Relaxed point defects in CuLiSiS3 (Cc)

Each is one defect in a periodic cell, named by the atoms that it adds and removes. Nearby atoms may have rearranged, and its site needn't be the most stable one. Unless it was free, the lattice is the bulk crystal's, which may come from another functional.

One Cu vacancy (Cu23Li24S72Si24, charge -1), relaxed in r2SCAN+rVV10:
143
Lattice="-11.1177 6.4971 -6.06 -11.1784 -6.4971 5.979 -0.0303 12.9943 6.0195" pbc="T T T"
S -11.048 5.538 -3.956
S -12.929 8.471 -3.69
Si -11.098 7.603 -3.192
Li -12.968 4.284 -3.079
Cu -9.345 4.314 -3
S -16.579 4.202 -0.959
S -5.466 4.217 -0.905
S -11.035 7.453 -0.931
S -11.037 13.952 -0.938
S -9.429 10.857 -0.751
S -14.951 1.122 -0.738
S -3.816 1.14 -0.692
S -18.519 1.342 -0.656
S -7.336 1.263 -0.672
S -9.418 4.364 -0.733
S -12.927 4.517 -0.696
S -14.996 7.616 -0.735
S -7.357 7.784 -0.705
S -12.941 11.02 -0.698
Si -16.705 2.134 -0.191
Si -11.131 5.419 -0.168
Si -16.717 8.649 -0.168
Si -11.136 11.905 -0.17
Si -11.144 18.423 -0.174
Li -12.947 2.221 -0.06
Si -5.542 2.166 -0.134
Li -18.599 5.387 -0.108
Li -7.406 5.483 -0.054
Li -12.966 8.712 -0.074
Si -5.564 8.669 -0.149
Li -7.408 11.953 -0.056
Li -12.973 15.21 -0.067
Cu -9.333 2.204 0.022
Li -1.731 2.237 -0.019
Cu -14.917 5.451 0.008
Cu -9.35 8.7 0.017
Cu -14.937 11.947 0.007
Cu -9.36 15.197 0.027
Cu -3.782 5.462 0.056
S -11.034 -0.963 2.082
S -20.633 2.118 2.116
S -16.59 2.289 2.059
S -5.479 2.289 2.101
S -11.046 5.531 2.072
S -16.636 8.785 2.065
S -5.48 8.789 2.089
S -11.044 12.031 2.066
S -18.519 -1.263 2.3
S -15.004 -1.119 2.267
S -3.871 -1.114 2.299
S -12.932 1.977 2.312
S -9.418 2.129 2.282
S -18.521 5.206 2.295
S -7.371 5.227 2.33
S -15.003 5.391 2.268
S -3.863 5.381 2.316
S -12.944 8.473 2.312
S -9.435 8.627 2.279
S -7.378 11.722 2.33
S -15.011 11.871 2.268
S -12.94 14.965 2.312
S -9.432 15.13 2.287
S -7.387 -1.298 2.358
Si -16.727 -2.154 2.836
Si -16.718 4.326 2.819
Si -16.732 10.834 2.839
Si -5.577 -2.169 2.888
Li -18.62 1.089 2.851
Si -11.137 1.087 2.862
Li -12.99 4.28 2.946
Si -5.577 4.332 2.88
Li -18.573 7.508 2.93
Si -11.148 7.575 2.851
Li -12.985 10.777 2.95
Si -5.582 10.83 2.876
Si -11.143 14.076 2.85
Li -12.983 -2.226 2.963
Cu -14.916 1.046 3.022
Li -7.412 1.01 2.982
Cu -20.52 4.22 2.959
Cu -9.358 4.293 3.036
Li -1.824 4.28 2.974
Li -7.416 7.531 2.965
Cu -14.938 7.552 3.021
Cu -9.364 10.789 3.036
Cu -14.931 14.038 3.022
Li -7.415 14.027 2.97
Cu -9.383 -2.223 3.102
Cu -3.79 1.044 3.065
Cu -3.791 7.55 3.057
S -11.076 0.985 5.081
S -16.631 4.217 5.062
S -5.507 4.203 5.112
S -11.062 7.46 5.082
S -16.649 10.72 5.072
S -5.493 10.712 5.108
S -11.05 13.953 5.084
S -9.502 -2.205 5.343
S -12.973 -1.945 5.329
S -15.022 1.124 5.282
S -9.449 4.369 5.295
S -12.962 4.531 5.327
S -15.023 7.631 5.28
S -3.883 7.614 5.318
S -18.536 7.77 5.313
S -7.39 7.777 5.338
S -20.604 10.855 5.262
S -9.445 10.861 5.295
S -12.952 11.015 5.33
S -7.389 1.244 5.364
S -1.825 11.008 5.365
Si -11.14 -1.089 5.843
Si -16.743 8.673 5.847
Si -11.163 5.417 5.875
Si -5.596 8.664 5.892
Si -11.158 11.91 5.873
Li -18.603 12.032 5.93
Li -13.005 2.225 5.96
Cu -9.375 2.203 6.044
Cu -14.956 5.466 6.03
Li -7.435 5.476 5.988
Li -12.995 8.713 5.973
Cu -14.952 11.952 6.026
Li -7.429 11.958 6.004
Cu -9.387 8.7 6.052
Cu -3.807 11.965 6.059
S -11.069 -0.946 8.092
S -11.083 5.524 8.098
S -16.656 8.79 8.079
S -5.508 8.774 8.121
S -12.979 1.985 8.338
S -9.463 2.137 8.304
S -15.05 5.389 8.289
S -12.971 8.464 8.34
S -9.473 8.621 8.3
S -7.404 5.242 8.364
Si -11.179 1.082 8.863
Si -11.177 7.57 8.915
Li -13.029 4.286 8.971
Cu -14.964 7.555 9.048
Cu -9.392 4.297 9.065
Li -7.464 7.545 9.078
S -11.025 7.442 11.099

One Li vacancy (Cu24Li23S72Si24, charge -1), relaxed in r2SCAN+rVV10:
143
Lattice="-11.1177 6.4971 -6.06 -11.1784 -6.4971 5.979 -0.0303 12.9943 6.0195" pbc="T T T"
S -11.044 5.52 -3.938
Si -11.129 7.571 -3.161
Li -12.972 4.218 -2.972
Cu -9.346 4.289 -2.973
S -16.615 4.211 -0.957
S -11.128 0.999 -0.916
S -5.466 4.211 -0.916
S -11.046 7.452 -0.942
S -11.037 13.956 -0.939
S -3.862 1.113 -0.703
S -14.906 1.196 -0.702
S -18.495 1.274 -0.714
S -7.381 1.285 -0.669
S -9.425 4.378 -0.717
S -14.995 7.599 -0.74
S -7.365 7.77 -0.675
S -9.429 10.865 -0.725
S -12.94 11.023 -0.691
S -12.919 4.4 -0.617
Si -16.666 2.141 -0.197
Si -11.18 5.379 -0.167
Si -16.707 8.653 -0.177
Si -5.58 2.164 -0.138
Li -18.549 5.458 -0.086
Li -12.976 8.71 -0.064
Si -5.565 8.661 -0.145
Si -11.142 11.911 -0.141
Li -12.975 15.213 -0.076
Si -11.146 18.408 -0.149
Cu -20.492 2.2 -0.018
Cu -9.406 2.201 0.014
Li -1.833 2.215 -0.029
Cu -14.874 5.422 -0.017
Li -7.41 5.465 -0.042
Cu -3.779 5.456 0.04
Cu -9.366 8.699 0.022
Cu -14.933 11.958 0.013
Li -7.405 11.969 -0.048
Cu -9.362 15.2 0.038
S -11.041 -0.949 2.058
S -16.635 2.288 2.052
S -5.48 2.284 2.098
S -11.052 5.546 2.077
S -16.625 8.79 2.056
S -5.478 8.786 2.092
S -11.051 12.032 2.08
S -12.945 1.96 2.21
S -20.593 2.121 2.241
S -18.532 -1.279 2.294
S -7.363 -1.274 2.331
S -15.023 -1.104 2.259
S -3.844 -1.13 2.315
S -9.446 2.131 2.28
S -18.532 5.224 2.297
S -7.371 5.227 2.34
S -15.024 5.386 2.253
S -3.861 5.38 2.301
S -12.949 8.482 2.317
S -9.436 8.635 2.282
S -7.37 11.725 2.334
S -15.02 11.9 2.271
S -12.948 14.951 2.278
S -9.45 15.119 2.292
S -1.805 1.974 2.351
Si -16.727 -2.156 2.827
Si -11.192 1.105 2.823
Si -16.728 4.327 2.819
Si -11.151 7.581 2.846
Si -16.724 10.838 2.836
Li -12.987 -2.192 2.923
Si -5.568 -2.166 2.885
Li -18.566 1.031 2.921
Li -12.997 4.231 2.87
Si -5.576 4.331 2.872
Li -18.566 7.529 2.926
Si -5.574 10.83 2.872
Si -11.168 14.078 2.9
Cu -9.361 -2.191 3.027
Li -7.438 1.032 2.964
Cu -14.897 1.078 2.995
Cu -20.519 4.285 2.994
Cu -9.37 4.291 3.026
Li -1.844 4.275 2.991
Cu -14.939 7.543 3.013
Li -7.422 7.533 2.971
Li -12.999 10.79 2.963
Cu -9.363 10.797 3.039
Li -7.43 14.033 2.974
Cu -3.793 1.037 3.058
Cu -3.79 7.545 3.051
Cu -14.928 14.063 3.073
S -11.066 -5.535 5.087
S -11.067 0.96 5.083
S -16.648 4.21 5.06
S -5.49 4.207 5.105
S -11.065 7.461 5.083
S -16.63 10.72 5.067
S -5.493 10.715 5.105
S -9.456 -2.134 5.29
S -12.964 -1.978 5.316
S -15.03 1.12 5.263
S -7.391 1.273 5.347
S -9.452 4.37 5.29
S -12.965 4.527 5.291
S -15.026 7.621 5.275
S -3.886 7.62 5.309
S -18.54 7.784 5.303
S -20.61 10.864 5.256
S -9.462 10.884 5.294
S -12.974 11.02 5.337
S -7.396 7.78 5.353
S -1.821 11.024 5.352
Si -11.173 5.413 5.849
Si -16.74 8.672 5.841
Si -11.184 11.955 5.846
Si -11.168 -1.075 5.851
Li -13.004 2.22 5.932
Si -5.596 8.67 5.893
Li -18.58 11.968 5.934
Cu -9.389 2.206 6.042
Cu -14.956 5.45 6.014
Li -7.432 5.469 5.976
Li -13.001 8.723 5.959
Cu -9.393 8.722 6.046
Cu -14.96 12.02 6.009
Li -7.441 11.972 5.975
Cu -3.811 11.948 6.08
S -11.085 -0.966 8.09
S -11.089 5.537 8.087
S -16.658 8.786 8.073
S -5.498 8.78 8.12
S -12.977 1.974 8.323
S -9.47 2.132 8.302
S -15.038 5.38 8.276
S -12.979 8.477 8.341
S -9.468 8.629 8.307
S -7.411 5.222 8.356
Si -11.182 1.078 8.869
Si -11.182 7.581 8.873
Li -13.022 4.278 8.959
Cu -14.971 7.543 9.036
Li -7.443 7.53 8.994
Cu -9.404 4.297 9.057
